Relaxed structures: Ti2AlC on CdS(0001)

The contact is strained to fit the semiconductor's face, in one or more orientations, and the learned potential PET-MAD chose the terminations. DFT then relaxed each cell, with the semiconductor's middle held.

A periodic cell with two interfaces (Al21C28Cd27S33Ti57), relaxed in r2SCAN:
166
Lattice="8.3407 0 0 -4.1703 7.2232 0 -2.3927 -0.3699 49.1801" pbc="T T T"
S 0 2.408 1.277
S 4.17 2.408 1.277
S -2.085 6.019 1.277
S 2.085 6.019 1.277
Cd 0 0 2.111
Cd 4.17 0 2.111
Cd -2.085 3.612 2.111
Cd 2.085 3.612 2.111
S 0 0 4.666
S 4.17 0 4.666
S -2.085 3.612 4.666
S 2.085 3.612 4.666
Cd 0 2.408 5.5
Cd 4.17 2.408 5.5
Cd -2.085 6.019 5.5
Cd 2.085 6.019 5.5
S 2.085 6.01 7.993
S -0.046 2.242 8.052
S 4.061 2.511 8.054
S -1.933 6.034 8.053
Cd -2.083 3.593 8.704
Cd 4.273 0.122 8.914
Cd 1.913 3.625 8.916
Cd -4.101 7.046 8.923
S 5.499 0.512 11.216
S 2.067 1.161 11.195
S -2.094 3.576 11.247
S 0.938 4.46 11.215
S 3.968 5.752 11.213
Ti 2.073 5.981 12.804
Ti 3.833 0.807 12.921
Ti -1.638 1.847 12.863
Ti 1.507 2.872 12.923
Ti 4.522 4.04 12.864
Ti -0.828 4.831 12.867
Ti -3.287 7.043 12.923
C 7.435 0.142 13.991
C 5.037 2.203 14.002
C -0.304 3.21 13.999
C 2.678 4.261 13.994
C -2.677 5.304 14.005
C 0.283 6.322 13.989
C 2.075 1.166 14.141
Ti 5.655 0.457 15.13
Ti 0.263 1.523 15.142
Ti 3.289 2.558 15.14
Ti -2.095 3.572 15.141
Ti 0.902 4.621 15.132
Ti 3.84 5.644 15.131
Ti -1.492 6.639 15.14
Al 3.876 0.808 17.389
Al -1.522 1.836 17.385
Al 1.475 2.893 17.388
Al 4.453 3.929 17.385
Al -0.89 4.922 17.385
Al 2.071 5.973 17.383
Al -3.304 7.002 17.387
Ti 0.286 1.502 19.648
Ti 3.267 2.534 19.647
Ti -2.097 3.564 19.648
Ti -1.5 6.66 19.646
Ti 5.649 0.469 19.651
Ti 0.884 4.598 19.651
Ti 3.861 5.63 19.651
C -0.906 0.126 20.766
C 2.072 1.157 20.76
C 5.051 2.189 20.765
C -0.311 3.221 20.764
C 2.668 4.252 20.766
C -2.694 5.285 20.765
C 0.284 6.317 20.767
Ti 3.857 0.814 21.884
Ti -1.503 1.845 21.885
Ti 1.475 2.875 21.884
Ti 4.454 3.908 21.885
Ti -0.909 4.94 21.884
Ti 2.072 5.972 21.886
Ti -3.29 7.005 21.884
Al 5.651 0.472 24.144
Al 0.287 1.505 24.145
Al 3.264 2.54 24.144
Al -2.097 3.568 24.145
Al 0.885 4.598 24.146
Al -4.479 5.635 24.145
Al -1.502 6.667 24.144
Ti 3.857 0.812 26.405
Ti -1.503 1.845 26.407
Ti 1.475 2.877 26.407
Ti 4.454 3.909 26.407
Ti -0.909 4.94 26.407
Ti 2.072 5.972 26.408
Ti -3.292 7.003 26.407
C -0.907 0.125 27.528
C 2.071 1.157 27.524
C 5.05 2.189 27.523
C -0.311 3.221 27.525
C 2.667 4.253 27.528
C -2.696 5.285 27.526
C 0.285 6.316 27.524
Ti 5.646 0.471 28.641
Ti 0.287 1.502 28.643
Ti 3.265 2.531 28.641
Ti -2.096 3.565 28.644
Ti 0.879 4.598 28.644
Ti -4.479 5.629 28.649
Ti -1.501 6.661 28.641
Al 0.895 -0.209 30.905
Al 3.854 0.809 30.915
Al -1.51 1.834 30.913
Al 1.479 2.869 30.914
Al 4.458 3.886 30.904
Al -0.913 4.946 30.912
Al 2.053 5.982 30.906
Ti -4.486 5.637 33.122
Ti 5.656 0.478 33.187
Ti 0.291 1.518 33.165
Ti 3.259 2.543 33.184
Ti -2.093 3.56 33.167
Ti 0.866 4.604 33.166
Ti -1.507 6.658 33.185
C -0.908 0.129 34.262
C 2.083 1.165 34.304
C 5.044 2.181 34.307
C -0.308 3.229 34.3
C 2.666 4.259 34.264
C -2.697 5.288 34.259
C 0.277 6.336 34.308
Ti 0.823 -0.233 35.383
Ti 3.86 0.817 35.408
Ti -1.481 1.858 35.439
Ti 1.464 2.887 35.431
Ti -3.882 3.968 35.381
Ti -0.894 4.93 35.434
Ti 2.115 5.946 35.385
S 0.351 1.361 37.125
S -2.247 3.59 37.117
S 0.974 4.733 37.126
S -4.473 5.634 37.067
Cd 5.602 0.306 37.775
Cd 3.426 2.594 37.772
Cd -1.63 6.79 37.772
Ti -0.308 3.224 38.13
S 3.791 3.223 40.249
S -2.352 6.79 40.251
S 1.798 6.912 40.255
S -0.309 3.229 40.495
Cd -4.482 5.643 41.074
Cd 1.826 1.925 41.164
Cd -2.513 2.041 41.165
Cd -0.248 5.734 41.164
S -2.393 2.038 43.68
S 1.778 2.038 43.68
S -4.478 5.65 43.68
S -0.308 5.65 43.68
Cd -0.308 3.242 44.514
Cd 3.863 3.242 44.514
Cd -2.393 6.853 44.514
Cd 1.778 6.853 44.514
S -0.308 3.242 47.069
S 3.863 3.242 47.069
S -2.393 6.853 47.069
S 1.778 6.853 47.069
Cd -2.393 2.038 47.903
Cd 1.778 2.038 47.903
Cd -4.478 5.65 47.903
Cd -0.308 5.65 47.903

A periodic cell with two interfaces (Al39C52Cd48S58Ti105), relaxed in r2SCAN:
302
Lattice="-2.0852 10.8349 0 -8.3407 -7.2232 0 -0.0037 4.3124 49.7621" pbc="T T T"
S -8.341 -4.816 1.277
S -6.255 -1.204 1.277
S -2.085 -1.204 1.277
S -8.341 2.408 1.277
S -4.17 2.408 1.277
S -6.255 6.019 1.277
S -2.085 6.019 1.277
Cd -6.255 -3.612 2.111
Cd -8.341 0 2.111
Cd -4.17 0 2.111
Cd -6.255 3.612 2.111
Cd -2.085 3.612 2.111
Cd -4.17 7.223 2.111
Cd -2.085 10.835 2.111
S -6.255 -3.612 4.666
S -8.341 0 4.666
S -4.17 0 4.666
S -6.255 3.612 4.666
S -2.085 3.612 4.666
S -4.17 7.223 4.666
S -2.085 10.835 4.666
Cd -8.341 -4.816 5.5
Cd -6.255 -1.204 5.5
Cd -2.085 -1.204 5.5
Cd -8.341 2.408 5.5
Cd -4.17 2.408 5.5
Cd -6.255 6.019 5.5
Cd -2.085 6.019 5.5
S -8.278 -4.795 8.039
S -8.282 2.419 8.049
S -4.046 2.479 8.045
S -6.296 5.98 8.025
S -2.016 5.991 7.988
S -6.353 -1.289 8.151
S -4.218 9.533 8.205
Cd -4.342 0.085 8.68
Cd -4.153 6.967 8.799
Cd -1.993 10.876 8.794
Cd -6.201 3.609 8.884
Cd -8.386 0.023 8.967
Cd -1.951 3.639 8.962
Cd -6.203 -3.715 9.173
Ti -4.576 9.521 10.786
S -4.441 -2.667 11.325
S -4.066 0.487 11.303
S -9.117 0.807 11.29
S -1.053 4.467 11.271
S -8.405 5.512 11.307
S -3.823 6.568 11.313
S -2.761 11.001 11.268
S -5.676 3.466 11.353
Ti -2.005 6.395 12.949
Ti -7.458 3.689 13.043
Ti -4.747 5.029 13.047
Ti -1.905 9.444 13.039
Ti -7.96 -5.625 13.072
Ti -7.798 -2.5 13.089
Ti -5.008 -1.09 13.073
Ti -2.348 0.261 13.107
Ti -7.644 0.545 13.102
Ti -4.878 1.941 13.082
Ti -2.137 3.339 13.101
Ti -7.316 6.696 13.111
Ti -4.614 8.036 13.086
C -2.969 4.906 14.149
C -6.028 -2.591 14.215
C -8.582 -0.928 14.171
C -5.852 0.483 14.207
C -3.139 1.859 14.236
C -8.43 2.13 14.166
C -0.408 3.244 14.201
C -5.545 6.565 14.236
C -2.808 7.96 14.166
C -3.314 -1.198 14.274
C -5.721 3.536 14.257
C -8.284 5.181 14.277
C -2.663 10.998 14.282
Ti -9.404 0.639 15.335
Ti -6.678 2.049 15.347
Ti -3.944 3.447 15.35
Ti -1.224 4.843 15.349
Ti -3.753 6.473 15.341
Ti -6.997 -4.075 15.37
Ti -6.809 -1.011 15.354
Ti -4.115 0.391 15.389
Ti -1.379 1.763 15.375
Ti -9.229 3.677 15.363
Ti -6.506 5.102 15.379
Ti -6.353 8.151 15.389
Ti -3.616 9.511 15.382
Al -7.796 -2.484 17.625
Al -5.073 -1.106 17.638
Al -2.329 0.273 17.638
Al -7.633 0.553 17.621
Al -4.908 1.966 17.634
Al -2.175 3.347 17.627
Al -7.465 3.606 17.638
Al -4.722 5.016 17.63
Al -10.031 5.271 17.636
Al -2.012 6.399 17.62
Al -7.314 6.673 17.641
Al -4.566 8.038 17.635
Al -1.848 9.43 17.632
Ti -6.99 -4.076 19.908
Ti -6.829 -1.02 19.909
Ti -4.102 0.37 19.908
Ti -9.395 0.645 19.91
Ti -1.375 1.758 19.907
Ti -6.67 2.035 19.91
Ti -3.942 3.426 19.911
Ti -9.235 3.701 19.908
Ti -1.215 4.814 19.909
Ti -6.507 5.092 19.908
Ti -3.78 6.48 19.911
Ti -6.346 8.148 19.908
Ti -3.62 9.536 19.908
C -6.026 -2.593 21.053
C -8.593 -0.927 21.054
C -5.866 0.463 21.054
C -3.139 1.853 21.052
C -8.433 2.129 21.055
C -0.413 3.242 21.052
C -5.706 3.519 21.053
C -2.978 4.908 21.055
C -8.272 5.186 21.052
C -5.545 6.575 21.053
C -2.818 7.964 21.055
C -5.384 9.631 21.052
C -2.658 11.02 21.053
Ti -7.79 -2.499 22.197
Ti -5.063 -1.11 22.196
Ti -2.337 0.28 22.197
Ti -7.63 0.557 22.198
Ti -4.903 1.946 22.197
Ti -2.176 3.335 22.197
Ti -7.47 3.614 22.197
Ti -4.743 5.002 22.198
Ti -10.036 5.281 22.196
Ti -2.016 6.391 22.198
Ti -7.309 6.67 22.196
Ti -4.582 8.059 22.198
Ti -1.856 9.448 22.198
Al -6.833 -1.021 24.478
Al -4.106 0.369 24.477
Al -9.4 0.647 24.478
Al -1.38 1.758 24.478
Al -6.673 2.037 24.478
Al -3.945 3.426 24.478
Al -9.24 3.703 24.478
Al -1.22 4.814 24.478
Al -6.512 5.092 24.478
Al -3.786 6.481 24.478
Al -9.078 6.759 24.478
Al -6.352 8.148 24.478
Al -3.625 9.537 24.478
Ti -7.792 -2.501 26.755
Ti -5.065 -1.112 26.755
Ti -7.632 0.555 26.755
Ti -4.904 1.944 26.755
Ti -2.177 3.333 26.755
Ti -7.47 3.611 26.755
Ti -4.744 5 26.755
Ti -10.037 5.278 26.755
Ti -2.018 6.389 26.755
Ti -7.31 6.666 26.755
Ti -4.583 8.056 26.755
Ti -1.857 9.445 26.755
Ti -4.423 11.112 26.754
C -6.028 -2.595 27.901
C -8.594 -0.928 27.902
C -5.867 0.46 27.901
C -3.141 1.849 27.901
C -8.434 2.128 27.902
C -0.414 3.239 27.902
C -5.707 3.517 27.902
C -2.98 4.906 27.902
C -8.274 5.183 27.902
C -5.547 6.572 27.902
C -2.82 7.962 27.901
C -5.386 9.629 27.901
C -2.66 11.018 27.901
Ti -6.831 -1.023 29.044
Ti -4.104 0.366 29.045
Ti -1.377 1.754 29.044
Ti -6.67 2.032 29.044
Ti -3.943 3.422 29.044
Ti -9.237 3.7 29.044
Ti -1.216 4.811 29.045
Ti -6.511 5.089 29.046
Ti -3.784 6.479 29.046
Ti -9.076 6.756 29.044
Ti -1.057 7.868 29.044
Ti -6.35 8.145 29.044
Ti -3.623 9.535 29.044
Al -7.778 -2.504 31.327
Al -5.064 -1.113 31.332
Al -7.63 0.548 31.328
Al -4.899 1.938 31.328
Al -2.171 3.329 31.326
Al -7.473 3.6 31.327
Al -4.738 4.994 31.32
Al -10.033 5.274 31.333
Al -2.012 6.389 31.323
Al -7.306 6.673 31.328
Al -4.587 8.07 31.326
Al -1.859 9.45 31.331
Al -4.427 11.109 31.327
Ti -6.829 -1.034 33.595
Ti -4.1 0.363 33.589
Ti -1.384 1.743 33.587
Ti -6.669 2.022 33.593
Ti -3.941 3.43 33.581
Ti -9.233 3.706 33.599
Ti -1.202 4.813 33.574
Ti -6.502 5.083 33.562
Ti -3.782 6.491 33.559
Ti -9.07 6.759 33.59
Ti -1.061 7.872 33.593
Ti -6.351 8.151 33.61
Ti -3.634 9.556 33.589
C -8.6 -0.923 34.735
C -3.148 1.848 34.741
C -8.439 2.122 34.744
C -0.413 3.239 34.736
C -5.707 3.506 34.722
C -2.986 4.914 34.711
C -8.249 5.174 34.737
C -5.544 6.571 34.722
C -2.831 7.982 34.729
C -8.105 8.24 34.747
C -5.393 9.632 34.748
C -2.658 11.014 34.744
C -5.872 0.457 34.753
Ti -7.787 -2.484 35.941
Ti -5.085 -1.075 35.939
Ti -7.667 0.53 35.883
Ti -4.86 1.923 35.883
Ti -2.156 3.34 35.891
Ti -7.432 3.584 35.87
Ti -4.778 5.018 35.876
Ti -10.041 5.315 35.892
Ti -2.074 6.354 35.872
Ti -7.3 6.624 35.901
Ti -4.552 8.062 35.914
Ti -1.871 9.46 35.892
Ti -4.425 11.108 35.961
S -6.884 -0.985 37.6
S -4.133 0.419 37.604
S -1.312 4.887 37.565
S -6.487 4.966 37.593
S -3.84 6.48 37.575
S -8.955 6.73 37.581
S -3.568 9.523 37.598
S -3.431 12.611 37.552
Cd -6.577 1.646 38.348
Cd -3.984 3.636 38.295
Cd -9.01 3.767 38.288
Cd -1.377 7.841 38.314
Cd -6.275 8.144 38.292
Cd -0.368 3.241 39.344
S -6.27 0.83 40.806
S -8.477 4.306 40.779
S -4.213 4.277 40.784
S -2.028 7.936 40.802
S -6.237 7.97 40.828
S -4.188 11.556 40.779
S -8.381 -2.924 41.461
Cd -4.124 6.716 41.614
Cd -6.24 10.423 41.65
Cd -8.291 -0.379 41.707
Cd -6.351 3.193 41.711
Cd -8.232 6.685 41.71
Cd -2.218 10.35 41.717
Cd -2.32 2.961 41.812
S -8.344 -0.503 44.262
S -6.259 3.108 44.262
S -2.089 3.108 44.262
S -8.344 6.72 44.262
S -4.174 6.72 44.262
S -6.259 10.332 44.262
S -2.089 10.332 44.262
Cd -8.344 -2.911 45.096
Cd -6.259 0.701 45.096
Cd -8.344 4.312 45.096
Cd -4.174 4.312 45.096
Cd -6.259 7.924 45.096
Cd -2.089 7.924 45.096
Cd -4.174 11.536 45.096
S -8.344 -2.911 47.651
S -6.259 0.701 47.651
S -8.344 4.312 47.651
S -4.174 4.312 47.651
S -6.259 7.924 47.651
S -2.089 7.924 47.651
S -4.174 11.536 47.651
Cd -8.344 -0.503 48.485
Cd -6.259 3.108 48.485
Cd -2.089 3.108 48.485
Cd -8.344 6.72 48.485
Cd -4.174 6.72 48.485
Cd -6.259 10.332 48.485
Cd -2.089 10.332 48.485

A periodic cell with two interfaces (Al39C52Cd47S57Ti104), relaxed in r2SCAN:
299
Lattice="-2.0852 10.8349 0 -8.3407 -7.2232 0 2.7044 1.9907 49.7126" pbc="T T T"
S -8.341 -4.816 1.277
S -6.255 -1.204 1.277
S -2.085 -1.204 1.277
S -8.341 2.408 1.277
S -4.17 2.408 1.277
S -6.255 6.019 1.277
S -2.085 6.019 1.277
Cd -6.255 -3.612 2.111
Cd -8.341 0 2.111
Cd -4.17 0 2.111
Cd 0 0 2.111
Cd -6.255 3.612 2.111
Cd -2.085 3.612 2.111
Cd -4.17 7.223 2.111
S -6.255 -3.612 4.666
S -8.341 0 4.666
S -4.17 0 4.666
S 0 0 4.666
S -6.255 3.612 4.666
S -2.085 3.612 4.666
S -4.17 7.223 4.666
Cd -8.341 -4.816 5.5
Cd -6.255 -1.204 5.5
Cd -2.085 -1.204 5.5
Cd -8.341 2.408 5.5
Cd -4.17 2.408 5.5
Cd -6.255 6.019 5.5
Cd -2.085 6.019 5.5
S -8.337 2.423 8.001
S -4.165 2.381 8.036
S -0.017 2.401 8.02
S -2.086 6.039 8.029
S -6.282 -1.237 8.056
S -2.118 -1.203 8.125
S -6.245 6.05 8.096
Cd -8.341 0.017 8.816
Cd 0.005 0.002 8.802
Cd -6.24 3.604 8.778
Cd -2.09 3.631 8.792
Cd -6.271 -3.631 8.906
Cd -4.229 -0.027 8.939
Cd -4.17 7.233 9.008
S -8.39 0.548 11.325
S -5.034 0.562 11.335
S -2.184 3.483 11.35
S -6.42 3.57 11.329
S -1.665 10.94 11.34
S -7.042 -3.695 11.366
S -3.932 -2.437 11.394
S -3.288 6.646 11.394
Ti -8.174 2.55 12.949
Ti -6.849 -0.19 13.021
Ti -5.119 2.261 13.032
Ti -7.367 -5.503 13.09
Ti -5.544 -3.029 13.114
Ti -3.849 -0.574 13.075
Ti -0.309 4.394 13.068
Ti -3.295 4.802 13.106
Ti -6.373 5.032 13.137
Ti -1.586 7.235 13.075
Ti -2.046 1.976 13.157
Ti -4.643 7.548 13.153
Ti -2.863 10.056 13.16
C -6.71 1.528 14.129
C -5.417 -1.255 14.209
C -8.463 -1.008 14.165
C -3.66 1.248 14.21
C -4.941 4.037 14.205
C -7.993 4.303 14.17
C -1.42 9.017 14.175
C -7.21 -3.757 14.292
C -2.381 -1.552 14.264
C -0.602 0.941 14.274
C -1.898 3.717 14.298
C -3.173 6.508 14.33
C -6.23 6.799 14.28
Ti -5.274 0.516 15.35
Ti -8.299 0.78 15.317
Ti -6.567 3.259 15.342
Ti -5.759 -4.787 15.389
Ti -3.99 -2.272 15.413
Ti -7.035 -1.982 15.35
Ti -2.239 0.21 15.389
Ti -0.454 2.704 15.414
Ti -3.533 3.001 15.379
Ti -1.704 5.495 15.382
Ti -4.788 5.771 15.412
Ti -3.001 8.268 15.398
Ti -1.219 10.763 15.371
Al -5.596 -3.024 17.649
Al -3.841 -0.511 17.648
Al -6.87 -0.235 17.63
Al -5.119 2.251 17.635
Al -8.141 2.511 17.628
Al -6.397 5.006 17.644
Al -1.543 7.256 17.642
Al -2.848 10.038 17.648
Al -7.341 -5.546 17.653
Al -2.079 1.97 17.654
Al -0.273 4.481 17.653
Al -3.333 4.751 17.653
Al -4.62 7.539 17.658
Ti -5.746 -4.783 19.924
Ti -3.982 -2.281 19.922
Ti -7.029 -2.001 19.925
Ti -2.218 0.217 19.924
Ti -5.266 0.497 19.925
Ti -8.311 0.774 19.926
Ti -0.454 2.717 19.921
Ti -3.502 2.997 19.924
Ti -6.549 3.272 19.925
Ti -1.734 5.497 19.923
Ti -4.784 5.774 19.922
Ti -3.017 8.274 19.924
Ti -1.253 10.774 19.924
C -7.191 -3.765 21.066
C -2.378 -1.544 21.067
C -5.426 -1.265 21.069
C -0.613 0.957 21.066
C -3.662 1.235 21.068
C -6.709 1.513 21.07
C -1.897 3.735 21.066
C -4.946 4.013 21.067
C -7.992 4.291 21.068
C -0.133 6.236 21.07
C -3.181 6.513 21.066
C -6.228 6.792 21.066
C -1.415 9.013 21.068
Ti -5.587 -3.027 22.211
Ti -0.775 -0.804 22.211
Ti -3.822 -0.526 22.212
Ti -6.871 -0.248 22.213
Ti 0.988 1.697 22.211
Ti -2.059 1.973 22.21
Ti -5.106 2.252 22.212
Ti -8.154 2.53 22.213
Ti -0.295 4.474 22.211
Ti -3.342 4.753 22.21
Ti -6.389 5.03 22.212
Ti -1.578 7.252 22.212
Ti -4.625 7.53 22.211
Al -5.751 -4.782 24.492
Al -3.987 -2.282 24.492
Al -7.035 -2.004 24.492
Al -2.222 0.219 24.492
Al -5.269 0.499 24.492
Al -8.319 0.775 24.492
Al -0.459 2.719 24.491
Al -3.506 2.997 24.492
Al -6.553 3.276 24.493
Al -1.742 5.497 24.491
Al -4.789 5.775 24.492
Al -3.025 8.277 24.491
Al -1.26 10.777 24.492
Ti -5.589 -3.028 26.77
Ti -0.778 -0.804 26.77
Ti -3.824 -0.527 26.77
Ti -6.871 -0.249 26.768
Ti 0.986 1.695 26.77
Ti -2.061 1.974 26.772
Ti -5.108 2.252 26.772
Ti -8.156 2.529 26.77
Ti -0.297 4.474 26.769
Ti -3.345 4.751 26.772
Ti -6.391 5.029 26.772
Ti -1.58 7.252 26.768
Ti -4.627 7.53 26.77
C -7.193 -3.765 27.914
C -2.38 -1.544 27.916
C -5.428 -1.267 27.915
C -0.617 0.957 27.917
C -3.664 1.234 27.918
C -6.713 1.512 27.915
C -1.9 3.735 27.917
C -4.948 4.012 27.921
C -7.996 4.291 27.916
C -0.134 6.235 27.912
C -3.183 6.513 27.915
C -6.23 6.791 27.918
C -1.419 9.013 27.914
Ti -5.75 -4.782 29.058
Ti -3.984 -2.282 29.058
Ti -7.032 -2.004 29.058
Ti -2.22 0.215 29.06
Ti -5.269 0.495 29.058
Ti -0.454 2.719 29.059
Ti -3.503 2.995 29.062
Ti -6.555 3.272 29.059
Ti -1.736 5.498 29.058
Ti -4.785 5.775 29.061
Ti 0.025 7.994 29.056
Ti -3.02 8.273 29.057
Ti -1.259 10.773 29.058
Al -5.596 -3.018 31.346
Al -0.766 -0.825 31.348
Al -3.835 -0.522 31.341
Al 0.989 1.686 31.346
Al -2.03 1.959 31.332
Al -5.123 2.233 31.325
Al -8.188 2.501 31.343
Al -0.29 4.486 31.349
Al -3.306 4.768 31.33
Al -6.405 5.037 31.328
Al -4.608 7.56 31.345
Al -6.893 -0.253 31.35
Al -1.573 7.252 31.358
Ti -3.491 2.991 33.548
Ti -5.754 -4.775 33.595
Ti -3.98 -2.278 33.616
Ti -7.028 -2.005 33.629
Ti -2.204 0.193 33.589
Ti -5.291 0.472 33.598
Ti -0.447 2.736 33.606
Ti -6.602 3.255 33.56
Ti -1.72 5.51 33.636
Ti -4.774 5.793 33.572
Ti -1.278 10.756 33.617
Ti 0.01 7.979 33.658
Ti -2.998 8.287 33.659
C -4.966 4.009 34.595
C -3.664 1.238 34.701
C -1.908 3.747 34.741
C -8.001 4.289 34.741
C -6.222 6.789 34.731
C -2.383 -1.535 34.797
C -5.428 -1.274 34.778
C -0.619 0.962 34.766
C -6.72 1.513 34.769
C 1.164 3.463 34.768
C -0.13 6.22 34.827
C -3.185 6.502 34.79
C -1.427 9.006 34.841
Ti -2.06 1.951 35.824
Ti -5.113 2.298 35.782
Ti -6.366 5.015 35.798
Ti -5.57 -3.027 35.919
Ti -3.829 -0.447 35.887
Ti 0.993 1.67 35.897
Ti -3.381 4.72 35.865
Ti -4.631 7.564 35.892
Ti 0.124 9.742 35.943
Ti -0.793 -0.775 36.025
Ti -6.871 -0.279 35.982
Ti -0.267 4.451 35.976
Ti -1.594 7.214 36.029
S -6.919 -2.142 37.647
S -2.418 0.44 37.635
S -5.176 3.917 37.597
S -1.891 5.178 37.627
S 0.169 8.07 37.664
S -3.211 8.239 37.662
S -1.12 10.955 37.674
Cd -5.456 -4.927 38.279
Cd -3.867 -2.19 38.307
Cd -0.651 2.559 38.348
Cd -5.415 0.954 38.354
Cd -1.508 7.024 39.438
S -5.568 1.939 40.739
S -3.686 -1.614 40.775
S -1.358 2.081 40.773
S -7.703 5.649 40.789
S -3.541 5.7 40.779
S 0.466 5.707 40.84
S -1.507 9.134 40.983
Cd -3.454 0.822 41.618
Cd 0.65 0.756 41.617
Cd -5.573 4.411 41.577
Cd -5.809 -2.757 41.657
Cd -1.549 4.447 41.712
Cd -3.709 8.044 41.712
Cd 0.698 8.072 41.717
S -5.636 -2.825 44.212
S -3.551 0.787 44.212
S 0.619 0.787 44.212
S -5.636 4.398 44.212
S -1.466 4.398 44.212
S -3.551 8.01 44.212
S 0.619 8.01 44.212
Cd -3.551 -1.621 45.047
Cd -5.636 1.991 45.047
Cd -1.466 1.991 45.047
Cd -7.721 5.602 45.047
Cd -3.551 5.602 45.047
Cd 0.619 5.602 45.047
Cd -1.466 9.214 45.047
S -3.551 -1.621 47.601
S -5.636 1.991 47.601
S -1.466 1.991 47.601
S -7.721 5.602 47.601
S -3.551 5.602 47.601
S 0.619 5.602 47.601
S -1.466 9.214 47.601
Cd -5.636 -2.825 48.435
Cd -3.551 0.787 48.435
Cd 0.619 0.787 48.435
Cd -5.636 4.398 48.435
Cd -1.466 4.398 48.435
Cd -3.551 8.01 48.435
Cd 0.619 8.01 48.435
